Relaxed point defects in TeSe2SMg4 (Pmm2)

Each is one defect in a periodic cell, named by the atoms that it adds and removes. Nearby atoms may have rearranged, and its site needn't be the most stable one. Unless it was free, the lattice is the bulk crystal's, which may come from another functional.

Te in place of one Mg atom (Mg47S12Se24Te13, charge +1, atomic moments summing to 0.6 μB), loosely relaxed in r2SCAN+rVV10:
96
Lattice="-8.4634 0 5.8718 8.4634 0 5.8718 0 25.7873 0" pbc="T T T"
Mg -2.107 9.025 1.465
Mg -2.107 16.763 1.464
Mg -2.221 0 1.69
Te 1.751 0 2.187
Te -2.115 2.464 2.891
Te 2.11 2.856 2.925
Se -2.095 6.907 2.927
S -2.111 10.986 2.93
S 2.116 11.003 2.936
S -2.111 14.802 2.93
S 2.116 14.785 2.936
Se -2.096 18.881 2.927
Te 2.109 22.932 2.925
Te -2.115 23.324 2.891
Se 2.116 6.977 2.957
Se 2.115 18.811 2.957
Mg -4.231 11 4.273
Mg 0.001 10.998 4.285
Mg 4.232 11 4.283
Mg -4.231 14.788 4.273
Mg 0 14.79 4.285
Mg 4.232 14.788 4.283
Mg -4.205 6.886 4.365
Mg -0.003 6.873 4.404
Mg 4.232 6.885 4.401
Mg -4.206 18.901 4.365
Mg -0.004 18.915 4.404
Mg 4.231 18.903 4.401
Mg -4.232 2.533 4.628
Mg -0.02 2.574 4.641
Mg 4.258 2.564 4.622
Mg -0.021 23.214 4.641
Mg 4.258 23.224 4.622
Mg -4.233 23.255 4.628
Te 4.196 0 5.731
Te -4.28 0 5.839
Te -0.009 0 5.761
Se -4.189 4.779 5.84
Se -4.19 21.009 5.84
Se -0.015 4.783 5.906
Se 4.234 4.779 5.878
Se -4.237 8.964 5.856
Se -0.002 8.964 5.875
Se 4.235 8.97 5.876
S -4.234 12.894 5.852
S -0.003 12.894 5.86
S 4.236 12.894 5.86
Se -4.237 16.824 5.856
Se -0.002 16.824 5.875
Se 4.235 16.818 5.876
Se -0.016 21.005 5.906
Se 4.233 21.009 5.878
Mg -6.328 5.077 7.172
Mg -6.349 12.894 7.216
Mg -2.121 12.894 7.219
Mg 2.117 12.894 7.217
Mg 6.352 12.894 7.222
Mg -6.329 20.711 7.172
Mg -2.119 4.825 7.347
Mg 2.117 4.847 7.312
Mg 6.34 4.847 7.318
Mg -2.125 9.02 7.334
Mg 2.117 9.017 7.344
Mg -6.348 9.061 7.334
Mg -6.348 16.727 7.334
Mg -2.126 16.768 7.334
Mg 2.116 16.771 7.344
Mg 2.116 20.941 7.312
Mg 6.339 20.941 7.319
Mg -2.119 20.963 7.347
Mg -2.109 0 7.52
Mg 2.095 0 7.508
Te 2.146 2.461 8.748
Te 2.145 23.326 8.747
Te -2.067 2.437 8.81
Se -2.137 6.905 8.803
Se 2.122 6.899 8.814
S -2.121 10.985 8.798
S 2.116 10.987 8.798
S -2.122 14.803 8.798
S 2.116 14.8 8.798
Se -2.137 18.883 8.803
Se 2.121 18.889 8.814
Te -2.067 23.351 8.81
Mg -0.002 11.005 10.141
Mg -0.002 14.783 10.141
Mg -0.016 6.911 10.227
Mg -0.017 18.877 10.227
Mg 0.077 2.623 10.486
Mg 0.077 23.165 10.486
Te 0.01 0 11.727
Se -0.02 4.822 11.725
Se 0.004 8.976 11.729
S 0 12.894 11.724
Se 0.003 16.812 11.729
Se -0.021 20.966 11.725

Mg in place of one S atom (Mg49S11Se24Te12, charge -2), relaxed in r2SCAN+rVV10:
96
Lattice="-8.4634 0 5.8718 8.4634 0 5.8718 0 25.7873 0" pbc="T T T"
Mg -0.034 12.097 0.376
Mg -2.056 9.246 1.502
Mg 2.067 9.165 1.523
Mg -2.066 16.689 1.484
Mg 2.072 16.69 1.484
Mg -2.118 0.004 1.64
Mg 2.117 0.009 1.641
Te -2.123 2.497 2.831
Te 2.125 2.496 2.84
Se 2.101 6.925 2.911
Se -2.091 6.955 2.88
Se -2.097 18.878 2.925
Se 2.098 18.884 2.922
Te -2.114 23.309 2.863
Te 2.116 23.312 2.859
S -2.162 14.841 3.064
S 2.171 14.871 3.093
S 2.222 10.914 3.22
S -2.241 10.894 3.297
Mg -4.23 6.852 4.306
Mg 4.243 6.856 4.328
Mg -0.002 14.769 4.32
Mg -0.005 6.851 4.363
Mg 0.006 11.02 4.374
Mg -4.256 14.833 4.383
Mg 4.27 14.838 4.394
Mg -4.221 18.925 4.376
Mg 0.001 18.914 4.403
Mg 4.224 18.929 4.372
Mg -4.389 10.997 4.49
Mg 4.369 11.005 4.462
Mg -4.207 2.515 4.603
Mg -0.005 2.499 4.556
Mg 4.222 2.512 4.599
Mg -4.218 23.266 4.614
Mg 0.004 23.267 4.591
Mg 4.209 23.267 4.619
Se -0.001 4.715 5.818
Se 4.218 4.746 5.834
Se -4.21 4.753 5.831
Te -4.206 25.782 5.807
Te 0.002 25.782 5.79
Te 4.204 25.784 5.81
Se -4.362 8.837 5.875
Se 0.005 8.892 5.884
Se 4.359 8.86 5.874
S -0.004 12.918 5.931
S -4.125 12.961 5.942
S 4.101 12.954 5.935
Se -4.26 16.909 5.918
Se -0.003 16.853 5.902
Se 4.268 16.919 5.921
Se -4.21 21.038 5.867
Se 0 21.045 5.859
Se 4.21 21.038 5.87
Mg -2.201 8.917 7.225
Mg 2.204 8.918 7.234
Mg -2.097 4.803 7.28
Mg 2.099 4.799 7.272
Mg -6.336 4.895 7.262
Mg 6.345 4.898 7.264
Mg -2.088 12.93 7.299
Mg 2.076 12.925 7.299
Mg -6.346 20.93 7.288
Mg 6.345 20.926 7.291
Mg -2.099 20.959 7.321
Mg 2.099 20.956 7.322
Mg -2.137 16.779 7.374
Mg 2.138 16.787 7.361
Mg 6.074 12.785 7.489
Mg -6.132 12.872 7.457
Mg 2.095 0 7.557
Mg -2.096 25.776 7.551
S -2.297 10.861 8.616
S 2.279 10.862 8.637
Te -2.105 2.462 8.769
Te 2.105 2.469 8.787
Se -2.086 6.848 8.781
Se 2.097 6.842 8.769
S -2.177 14.86 8.833
S 2.201 14.865 8.81
Se -2.1 18.918 8.832
Se 2.1 18.917 8.837
Te -2.11 23.308 8.797
Te 2.105 23.31 8.785
Mg -0.019 11.285 9.503
Mg 0.035 14.242 10.076
Mg 0.014 7.033 10.275
Mg -0.003 18.732 10.321
Mg -0.009 2.572 10.524
Mg 0.003 23.213 10.532
Se 0.005 4.854 11.704
Se 0.015 9.221 11.665
Se 0.005 16.565 11.699
Se -0.002 20.936 11.725
Te 0 25.784 11.66

Mg in place of one S atom (Mg49S11Se24Te12, charge -1, atomic moments summing to 0.2 μB), relaxed in r2SCAN+rVV10:
96
Lattice="-8.4634 0 5.8718 8.4634 0 5.8718 0 25.7873 0" pbc="T T T"
Mg -0.011 12.17 0.345
Mg -2.074 9.115 1.527
Mg 2.073 9.105 1.529
Mg -2.065 16.717 1.497
Mg 2.066 16.723 1.497
Mg 2.119 -0.001 1.64
Mg -2.118 25.785 1.641
Mg -2.35 12.881 1.683
Mg 2.336 12.889 1.676
Te -2.115 2.484 2.847
Te 2.12 2.483 2.848
Se -2.096 6.904 2.909
Se 2.1 6.899 2.915
Se -2.095 18.889 2.93
Se 2.097 18.892 2.932
Te -2.114 23.31 2.867
Te 2.115 23.312 2.866
S -2.181 14.884 3.112
S 2.177 14.887 3.11
S -2.225 10.894 3.198
S 2.215 10.898 3.185
Mg -4.239 6.826 4.326
Mg 4.246 6.827 4.329
Mg -0.003 11.018 4.338
Mg -0.002 14.789 4.335
Mg 0 6.83 4.38
Mg -4.362 10.968 4.425
Mg 4.351 10.97 4.42
Mg -4.3 14.847 4.391
Mg 4.296 14.847 4.39
Mg -4.22 18.938 4.379
Mg 0 18.935 4.407
Mg 4.223 18.938 4.38
Mg -4.207 2.505 4.606
Mg 0.003 2.491 4.567
Mg 4.209 2.504 4.609
Mg -4.207 23.268 4.62
Mg 0 23.27 4.592
Mg 4.21 23.268 4.62
Se -4.206 4.742 5.849
Se 0.002 4.711 5.838
Se 4.211 4.742 5.85
Te -4.203 25.784 5.815
Te 0 25.781 5.801
Te 4.203 25.782 5.816
Se -4.353 8.849 5.866
Se -0.001 8.905 5.867
Se 4.351 8.853 5.865
S -4.213 12.925 5.912
S -0.004 12.904 5.917
S 4.203 12.924 5.911
Se -4.275 16.909 5.923
Se -0.001 16.862 5.904
Se 4.275 16.908 5.923
Se -4.206 21.039 5.876
Se 4.208 21.039 5.876
Se 0 21.053 5.871
Mg -2.194 8.913 7.233
Mg 2.193 8.91 7.231
Mg -2.136 12.923 7.236
Mg 2.129 12.924 7.233
Mg -2.092 4.791 7.3
Mg 2.097 4.791 7.299
Mg -6.34 4.859 7.268
Mg 6.347 4.861 7.266
Mg -6.344 20.938 7.289
Mg 6.346 20.937 7.29
Mg -2.098 20.964 7.332
Mg 2.099 20.962 7.332
Mg -2.139 16.804 7.36
Mg 2.139 16.806 7.358
Mg -2.098 25.776 7.559
Mg 2.097 25.777 7.56
S -2.284 10.882 8.61
S 2.282 10.882 8.604
Te -2.109 2.458 8.794
Te 2.112 2.459 8.792
Se -2.086 6.858 8.786
Se 2.09 6.857 8.785
S -2.191 14.842 8.775
S 2.189 14.843 8.772
Se -2.101 18.914 8.841
Se 2.103 18.913 8.842
Te -2.114 23.311 8.803
Te 2.114 23.311 8.803
Mg 0.002 11.305 9.467
Mg 0.002 14.312 10.007
Mg 0.002 7.052 10.285
Mg 0.001 18.744 10.324
Mg 0.003 2.571 10.524
Mg -0.001 23.218 10.528
Te 0.001 0.001 11.663
Se 0.004 4.866 11.703
Se 0.001 9.275 11.688
Se 0.001 16.555 11.697
Se 0.001 20.941 11.728

Mg in place of one Se atom (Mg49S12Se23Te12, charge +2), loosely relaxed in r2SCAN+rVV10:
96
Lattice="-8.4634 0 5.8718 8.4634 0 5.8718 0 25.7873 0" pbc="T T T"
Te 0.002 0.191 0.009
Se -0.004 8.922 0.029
S -0.002 12.896 0.033
Se 0.001 16.875 0.043
Se 0.004 21.054 0.058
Mg -2.139 9.033 1.488
Mg 2.132 9.034 1.488
Mg -2.11 16.808 1.533
Mg 2.114 16.808 1.533
Mg -2.116 20.98 1.497
Mg 2.122 20.98 1.497
Mg -2.184 0.067 1.676
Mg 2.186 0.063 1.68
Te -2.093 2.543 2.842
Te 2.095 2.543 2.846
Se -2.079 6.85 2.887
Se 2.076 6.853 2.888
Te -2.098 23.413 2.899
Te 2.103 23.409 2.906
S -2.117 10.98 2.965
S 2.111 10.981 2.965
S -2.112 14.835 2.988
S 2.112 14.836 2.988
Se -2.117 18.949 3.003
Se 2.122 18.949 3.003
Mg -4.224 11.015 4.333
Mg -0.003 11.014 4.331
Mg 4.217 11.016 4.334
Mg -4.23 14.824 4.343
Mg 4.23 14.824 4.343
Mg -4.184 6.867 4.383
Mg -0.002 6.907 4.388
Mg 4.18 6.871 4.384
Mg 0 14.825 4.354
Mg 0.002 18.958 4.45
Mg -4.213 2.655 4.536
Mg 4.221 2.664 4.535
Mg -4.228 18.971 4.462
Mg 4.231 18.97 4.463
Mg -0.001 2.572 4.615
Mg -4.237 23.27 4.58
Mg 4.247 23.264 4.583
Mg -0.001 23.348 4.67
Te -4.353 0.084 5.611
Te 4.362 0.086 5.599
Se -4.28 4.771 5.9
Se -0.001 4.78 5.86
Se 4.278 4.776 5.905
Se -4.203 8.932 5.89
Se -0.004 8.946 5.911
Se 4.195 8.934 5.891
S -4.233 12.91 5.91
S -0.002 12.907 5.914
S 4.229 12.911 5.911
Se -4.236 16.882 5.925
Se 0.001 16.885 5.939
Se 4.238 16.881 5.926
Se -4.226 21.129 5.927
Se 0.001 21.123 5.892
Se 4.229 21.125 5.932
Te -0.008 0.103 5.997
Mg -6.539 4.878 7.159
Mg 6.534 4.875 7.161
Mg -2.117 4.858 7.278
Mg 2.113 4.855 7.28
Mg -6.35 12.921 7.279
Mg -2.118 12.919 7.284
Mg 2.115 12.918 7.285
Mg 6.347 12.921 7.279
Mg -2.087 21.049 7.344
Mg 2.089 21.051 7.347
Mg -2.457 0.115 7.392
Mg 2.449 0.113 7.368
Mg -2.108 9.01 7.401
Mg 2.099 9.007 7.403
Mg -2.122 16.832 7.41
Mg 2.125 16.832 7.41
Te -1.985 2.493 8.846
Te 1.998 2.49 8.842
Te -2.019 23.535 8.803
Te 2.029 23.541 8.801
Se -2.111 6.83 8.873
Se 2.107 6.826 8.874
S -2.125 10.978 8.853
S 2.118 10.976 8.853
S -2.118 14.846 8.856
S 2.118 14.846 8.856
Se -2.125 19.008 8.856
Se 2.128 19.009 8.855
Mg 0.008 0.254 8.993
Mg -0.004 11.004 10.194
Mg 0 14.814 10.211
Mg -0.002 6.853 10.314
Mg 0.002 18.942 10.289
Mg 0.006 23.302 10.722
Mg 0.007 3.14 10.882

Mg in place of one Se atom (Mg49S12Se23Te12, charge +4), loosely relaxed in r2SCAN+rVV10:
96
Lattice="-8.4634 0 5.8718 8.4634 0 5.8718 0 25.7873 0" pbc="T T T"
Te 0 25.41 0.001
Se -0.003 9.043 0.058
S -0.001 12.955 0.105
Se 0.001 16.842 0.121
Se 0.004 20.897 0.123
Mg -2.136 9.176 1.493
Mg 2.13 9.173 1.494
Mg -2.11 20.893 1.549
Mg -2.109 16.796 1.597
Mg 2.11 16.796 1.599
Mg 2.116 20.902 1.555
Mg -2.234 25.647 1.628
Mg 2.247 25.668 1.601
Te -2.014 2.495 2.566
Te 2.037 2.481 2.599
Se -2.102 6.981 2.917
Se 2.098 6.97 2.906
S -2.11 11.035 3.024
S 2.107 11.032 3.024
Te -2.097 23.322 2.982
Te 2.116 23.347 2.968
S -2.115 14.85 3.071
S 2.114 14.849 3.072
Se -2.123 18.916 3.084
Se 2.127 18.919 3.082
Mg -4.235 11.121 4.34
Mg 4.232 11.119 4.34
Mg -4.118 2.578 4.429
Mg 0.002 6.936 4.4
Mg -4.184 7.023 4.436
Mg 4.175 7.016 4.432
Mg -0.002 11.073 4.379
Mg 0 14.84 4.415
Mg -4.233 14.852 4.404
Mg 4.233 14.853 4.404
Mg 0.002 2.558 4.493
Mg 4.119 2.57 4.462
Mg -4.251 18.913 4.493
Mg 0.003 18.903 4.498
Mg 4.256 18.917 4.491
Mg -4.258 23.188 4.605
Mg 4.265 23.2 4.607
Mg 0.014 23.322 4.724
Te -4.301 0.075 5.546
Te 4.316 0.07 5.58
Se -0.004 4.733 5.753
Se -4.013 4.75 5.753
Se 4.005 4.753 5.768
Se -0.001 8.94 5.941
Se -4.244 9.029 5.909
Se 4.239 9.024 5.905
Se -4.282 21.083 5.945
Se 0.006 21.099 5.91
Se 4.288 21.09 5.941
Te 0.009 0.157 5.967
S -4.241 12.938 5.972
S -0.001 12.919 5.977
S 4.239 12.938 5.971
Se -4.248 16.879 5.999
Se 0.001 16.872 6.013
Se 4.25 16.881 5.997
Mg -1.965 4.841 7.313
Mg 1.952 4.829 7.325
Mg -6.352 12.987 7.335
Mg -2.12 12.969 7.32
Mg 2.118 12.968 7.32
Mg 6.35 12.988 7.334
Mg -2.118 20.925 7.273
Mg 2.128 20.919 7.273
Mg -2.427 0.202 7.37
Mg 2.439 0.222 7.388
Mg -2.149 9.109 7.361
Mg 2.146 9.109 7.36
Mg -5.722 4.952 7.544
Mg 5.715 4.974 7.549
Mg -2.128 16.813 7.455
Mg 2.131 16.812 7.453
Te -2.098 23.51 8.67
Te 2.1 23.509 8.67
Se -2.172 6.86 8.824
Se 2.166 6.86 8.823
S -2.109 10.998 8.879
S 2.106 10.998 8.879
S -2.121 14.85 8.92
S 2.122 14.851 8.92
Se -2.115 18.996 8.887
Se 2.121 18.993 8.887
Mg 0 25.526 8.936
Te -1.974 2.509 8.965
Te 1.928 2.51 9.003
Mg -0.003 7.473 9.918
Mg -0.001 11.157 10.224
Mg 0.001 14.842 10.254
Mg 0.002 18.829 10.314
Mg -0.004 22.828 10.391
Mg -0.053 2.221 10.992

Mg in place of one Se atom (Mg49S12Se23Te12, charge -2), relaxed in r2SCAN+rVV10:
96
Lattice="-8.4634 0 5.8718 8.4634 0 5.8718 0 25.7873 0" pbc="T T T"
Se -0.017 8.988 0.123
Mg -0.045 3.726 0.788
Mg -2.062 0.144 1.593
Mg 2.104 0.149 1.59
Mg -2.104 9.032 1.583
Mg 2.067 9.032 1.585
Te -2.087 2.669 2.761
Te 2.097 2.668 2.762
Te -2.117 23.361 2.824
Te 2.159 23.364 2.82
S -2.115 14.837 2.906
S 2.11 14.835 2.907
Se -2.115 18.908 2.873
Se 2.137 18.909 2.875
S -2.127 11.059 3.015
S 2.097 11.058 3.018
Se -2.231 7.073 3.182
Se 2.19 7.057 3.162
Mg -4.232 14.771 4.263
Mg -0.003 14.772 4.269
Mg 4.227 14.769 4.263
Mg -4.237 18.94 4.322
Mg 0.01 18.934 4.318
Mg 4.261 18.938 4.321
Mg -4.246 10.945 4.359
Mg 4.215 10.938 4.363
Mg -0.015 10.972 4.361
Mg 0.005 2.599 4.534
Mg -4.384 6.888 4.521
Mg -0.014 6.887 4.456
Mg 4.34 6.878 4.509
Mg -4.249 23.292 4.531
Mg 0.023 23.305 4.517
Mg 4.29 23.292 4.526
Mg -4.2 2.597 4.594
Mg 4.22 2.594 4.582
Te 0.022 0.026 5.68
Te -4.246 25.783 5.708
Te 4.289 25.783 5.707
Se -4.234 16.839 5.809
Se 0.004 16.838 5.813
Se 4.243 16.837 5.807
Se -4.235 21.025 5.786
Se 0.018 21.029 5.762
Se 4.271 21.026 5.782
Se -4.038 4.782 5.892
Se -0.01 4.773 5.874
Se 4.005 4.773 5.886
S -4.246 12.918 5.877
S -0.011 12.922 5.894
S 4.228 12.915 5.877
Se -4.261 9.002 6.019
Se -0.015 8.997 5.973
Se 4.22 8.991 6.018
Mg -6.237 5.352 7.07
Mg 6.186 5.408 7.066
Mg 2.113 12.822 7.248
Mg -6.365 12.876 7.239
Mg 6.346 12.876 7.239
Mg -2.101 20.975 7.199
Mg 2.138 20.972 7.198
Mg -2.134 12.822 7.25
Mg -6.345 16.79 7.297
Mg -2.116 16.758 7.289
Mg 2.125 16.756 7.287
Mg 6.355 16.791 7.295
Mg -6.327 21.018 7.267
Mg 6.361 21.018 7.265
Mg -2.106 0.008 7.394
Mg 2.152 0.001 7.391
Mg -2.031 4.892 7.398
Mg 2.007 4.881 7.405
Mg -2.112 8.885 7.48
Mg 2.076 8.883 7.486
Te -2.181 2.421 8.634
Te 2.209 2.408 8.643
Te -2.072 23.292 8.648
Te 2.119 23.288 8.647
Se -2.099 18.89 8.717
Se 2.123 18.888 8.717
S -2.123 14.799 8.773
S 2.118 14.799 8.771
S -2.138 10.965 8.866
S 2.106 10.966 8.865
Se -1.969 6.849 9.015
Se 1.931 6.844 9.022
Mg -0.002 14.747 10.126
Mg -0.016 10.905 10.222
Mg 0.012 18.891 10.184
Mg 0.014 2.22 10.277
Mg 0.024 23.124 10.409
Mg -0.025 6.382 11.076
Te 0.022 25.533 11.615
S -0.01 12.896 11.733
Se 0.006 16.806 11.68
Se 0.018 20.92 11.705

Mg in place of one Se atom (Mg49S12Se23Te12, charge +1, atomic moments summing to 0.2 μB), loosely relaxed in r2SCAN+rVV10:
96
Lattice="-8.4634 0 5.8718 8.4634 0 5.8718 0 25.7873 0" pbc="T T T"
Te 0.001 0.034 0.036
Se -0.003 8.975 0.025
S -0.001 12.908 0.021
Se 0.001 16.855 0.031
Se 0.003 20.991 0.068
Mg -2.127 9.025 1.49
Mg 2.121 9.025 1.49
Mg -2.11 16.812 1.524
Mg 2.112 16.812 1.524
Mg -2.117 20.995 1.507
Mg 2.122 20.996 1.508
Mg -2.158 0.103 1.725
Mg 2.16 0.103 1.726
Te -2.089 2.616 2.834
Te 2.1 2.606 2.853
Se -2.092 6.87 2.903
Se 2.083 6.862 2.894
Te -2.111 23.405 2.926
Te 2.115 23.405 2.927
S -2.118 10.992 2.964
S 2.114 10.992 2.964
S -2.112 14.835 2.975
S 2.112 14.835 2.975
Se -2.119 18.94 3
Se 2.123 18.94 3
Mg -4.224 10.999 4.332
Mg -0.002 11.003 4.325
Mg 4.22 10.998 4.333
Mg -4.231 14.82 4.33
Mg 0 14.822 4.341
Mg 4.231 14.82 4.33
Mg -4.204 6.854 4.384
Mg -0.002 6.909 4.383
Mg 4.195 6.854 4.38
Mg 0.002 18.967 4.449
Mg -4.224 2.68 4.534
Mg 4.23 2.681 4.547
Mg -4.233 18.981 4.456
Mg 4.236 18.98 4.457
Mg 0 2.6 4.607
Mg -4.263 23.296 4.597
Mg 4.27 23.29 4.596
Mg 0.001 23.354 4.677
Te -4.386 0.102 5.632
Te 4.396 0.095 5.625
Se -4.313 4.788 5.926
Se -0.002 4.806 5.878
Se 4.31 4.795 5.931
Se -4.205 8.94 5.896
Se 4.196 8.938 5.897
Se -0.001 8.961 5.912
S -4.235 12.914 5.898
S -0.001 12.911 5.903
S 4.232 12.913 5.898
Se -4.24 16.876 5.911
Se 0.001 16.877 5.926
Se 4.242 16.875 5.911
Se -4.235 21.122 5.922
Se 0.003 21.11 5.893
Se 4.238 21.119 5.925
Te -0.005 0.104 5.958
Mg -6.667 4.919 7.08
Mg 6.669 4.949 7.072
Mg 2.426 0.136 7.341
Mg -2.13 4.86 7.297
Mg 2.125 4.861 7.298
Mg -6.352 12.913 7.268
Mg -2.121 12.909 7.272
Mg 2.118 12.908 7.272
Mg 6.349 12.913 7.269
Mg -2.094 21.068 7.343
Mg 2.097 21.07 7.346
Mg -2.427 0.138 7.363
Mg -2.105 8.987 7.41
Mg 2.098 8.982 7.416
Mg -2.125 16.835 7.395
Mg 2.127 16.834 7.396
Te -1.982 2.483 8.844
Te 1.997 2.475 8.823
S -2.126 10.985 8.843
S 2.122 10.984 8.843
S -2.12 14.845 8.838
S 2.119 14.844 8.838
Se -2.126 18.997 8.84
Se 2.128 18.997 8.839
Te -2.024 23.526 8.775
Te 2.03 23.531 8.773
Se -2.085 6.845 8.892
Se 2.069 6.839 8.905
Mg 0.008 0.272 9.027
Mg -0.002 11.002 10.185
Mg 0 14.808 10.193
Mg 0.002 18.925 10.277
Mg -0.015 6.747 10.476
Mg 0.002 23.237 10.703
Mg 0.019 2.983 10.985

Mg in place of one Se atom (Mg49S12Se23Te12, charge +3, atomic moments summing to 0.2 μB), loosely relaxed in r2SCAN+rVV10:
96
Lattice="-8.4634 0 5.8718 8.4634 0 5.8718 0 25.7873 0" pbc="T T T"
Te 0.001 25.752 0.018
Se -0.003 9.008 0.054
S -0.001 12.933 0.071
Se 0.001 16.86 0.086
Se 0.003 20.974 0.091
Mg -2.148 9.097 1.492
Mg 2.143 9.097 1.491
Mg -2.113 20.921 1.528
Mg 2.118 20.923 1.53
Mg -2.109 16.795 1.568
Mg 2.112 16.795 1.569
Mg -2.206 25.726 1.671
Mg 2.21 25.728 1.662
Te -2.072 2.461 2.796
Te 2.073 2.456 2.798
Se -2.084 6.896 2.889
Se 2.079 6.898 2.89
S -2.116 11.001 2.993
S 2.112 11.001 2.993
S -2.113 14.834 3.032
S 2.113 14.834 3.032
Se -2.119 18.919 3.049
Se 2.122 18.92 3.049
Te -2.099 23.344 2.954
Te 2.107 23.35 2.952
Mg -4.231 11.067 4.335
Mg 4.227 11.067 4.335
Mg -4.174 6.928 4.404
Mg -0.003 6.915 4.397
Mg 4.169 6.927 4.405
Mg -0.002 11.043 4.351
Mg -4.232 14.835 4.375
Mg 0 14.83 4.385
Mg 4.232 14.835 4.375
Mg -4.2 2.6 4.513
Mg 4.2 2.597 4.516
Mg -4.237 18.935 4.485
Mg 0.002 18.922 4.482
Mg 4.241 18.937 4.485
Mg 0 2.551 4.609
Mg -4.256 23.211 4.595
Mg 4.259 23.216 4.598
Mg 0.004 23.317 4.71
Te -4.347 0.057 5.592
Te 4.352 0.057 5.601
Se -4.155 4.755 5.839
Se -0.002 4.761 5.828
Se 4.151 4.754 5.84
Se -0.003 8.943 5.919
Se -4.223 8.971 5.885
Se 4.218 8.971 5.886
S -4.236 12.919 5.941
S -0.001 12.909 5.944
S 4.235 12.919 5.941
Se -4.251 21.095 5.948
Se 0.003 21.096 5.914
Se 4.255 21.097 5.947
Te 0.002 0.106 6
Se -4.242 16.87 5.966
Se 0.001 16.868 5.982
Se 4.245 16.871 5.966
Mg -2.049 4.821 7.315
Mg 2.045 4.822 7.316
Mg -2.118 12.945 7.301
Mg 2.117 12.945 7.3
Mg -6.35 12.951 7.307
Mg 6.348 12.951 7.306
Mg -2.1 20.989 7.327
Mg 2.105 20.99 7.328
Mg -2.45 0.139 7.378
Mg 2.45 0.148 7.386
Mg -6.156 4.852 7.36
Mg 6.16 4.855 7.35
Mg -2.132 9.065 7.37
Mg 2.126 9.065 7.37
Mg -2.126 16.82 7.436
Mg 2.129 16.82 7.436
Se -2.156 6.849 8.836
Se 2.15 6.85 8.837
Te -2.047 23.523 8.754
Te 2.047 23.525 8.755
Te -1.963 2.47 8.902
Te 1.957 2.478 8.911
S -2.115 10.988 8.863
S 2.111 10.988 8.862
S -2.119 14.844 8.89
S 2.12 14.844 8.89
Se -2.124 18.993 8.878
Se 2.129 18.993 8.877
Mg -0.003 0.034 8.985
Mg -0.004 7.276 10.039
Mg -0.002 11.1 10.205
Mg 0.001 14.835 10.235
Mg 0.002 18.886 10.3
Mg 0.001 23.105 10.603
Mg -0.009 2.722 10.993

Mg in place of one Se atom (Mg49S12Se23Te12, charge -1, atomic moments summing to 0.3 μB), relaxed in r2SCAN+rVV10:
96
Lattice="-8.4634 0 5.8718 8.4634 0 5.8718 0 25.7873 0" pbc="T T T"
Se -0.015 8.953 0.096
Mg -0.012 3.512 0.761
Mg -2.081 0.114 1.58
Mg 2.11 0.118 1.577
Mg -2.107 9.077 1.561
Mg 2.074 9.076 1.562
Te -2.083 2.663 2.77
Te 2.096 2.658 2.779
Te -2.123 23.376 2.822
Te 2.155 23.378 2.821
S -2.114 14.843 2.921
S 2.11 14.842 2.921
Se -2.117 18.919 2.887
Se 2.137 18.92 2.886
S -2.121 11.061 3.009
S 2.096 11.059 3.01
Se -2.208 7.079 3.131
Se 2.177 7.069 3.12
Mg -4.232 14.786 4.273
Mg -0.002 14.786 4.283
Mg 4.228 14.784 4.273
Mg -4.24 18.94 4.331
Mg 0.011 18.937 4.325
Mg 4.26 18.939 4.33
Mg -0.013 6.908 4.439
Mg -4.235 10.967 4.36
Mg -0.013 10.985 4.365
Mg 4.21 10.962 4.361
Mg -4.349 6.91 4.491
Mg 4.317 6.906 4.485
Mg -4.252 23.289 4.525
Mg 0.015 23.298 4.511
Mg 4.285 23.285 4.523
Mg -4.245 2.612 4.586
Mg 0.004 2.601 4.565
Mg 4.25 2.612 4.6
Te -4.254 0.03 5.684
Te 0.008 0.037 5.678
Te 4.283 0.022 5.685
Se -4.235 16.845 5.823
Se 0.005 16.845 5.826
Se 4.244 16.843 5.822
Se -4.239 21.042 5.787
Se 0.015 21.044 5.766
Se 4.267 21.04 5.788
Se -4.127 4.807 5.897
Se -0.007 4.8 5.87
Se 4.112 4.811 5.904
S -4.244 12.914 5.884
S -0.009 12.915 5.901
S 4.228 12.912 5.884
S 8.455 12.888 5.868
Se -4.241 8.99 6.011
Se -0.012 8.978 5.975
Se 4.206 8.984 6.011
Mg -6.295 5.275 7.181
Mg 6.286 5.308 7.172
Mg -6.364 12.907 7.246
Mg 6.348 12.909 7.246
Mg -2.106 20.962 7.2
Mg 2.134 20.961 7.201
Mg -2.132 12.845 7.259
Mg 2.116 12.843 7.258
Mg -6.345 16.8 7.309
Mg -2.116 16.764 7.299
Mg 2.125 16.762 7.299
Mg 6.354 16.8 7.309
Mg -6.327 21.011 7.27
Mg 6.355 21.009 7.27
Mg -2.061 4.887 7.372
Mg 2.044 4.887 7.377
Mg -2.126 25.771 7.388
Mg 2.15 25.758 7.376
Mg -2.1 8.906 7.496
Mg 2.069 8.901 7.505
Te -2.195 2.426 8.611
Te 2.214 2.415 8.591
Te -2.082 23.298 8.645
Te 2.112 23.296 8.65
Se -2.101 18.898 8.728
Se 2.122 18.896 8.728
S -2.122 14.802 8.785
S 2.119 14.8 8.784
S -2.139 10.963 8.871
S 2.113 10.962 8.872
Se -1.979 6.831 9.016
Se 1.943 6.824 9.031
Mg -0.002 14.759 10.136
Mg 0.02 2.122 10.186
Mg -0.013 10.924 10.219
Mg 0.011 18.882 10.191
Mg 0.013 23.09 10.397
Mg -0.032 6.398 10.97
Te 0.016 25.51 11.613
Se 0.005 16.806 11.696
Se 0.014 20.92 11.715
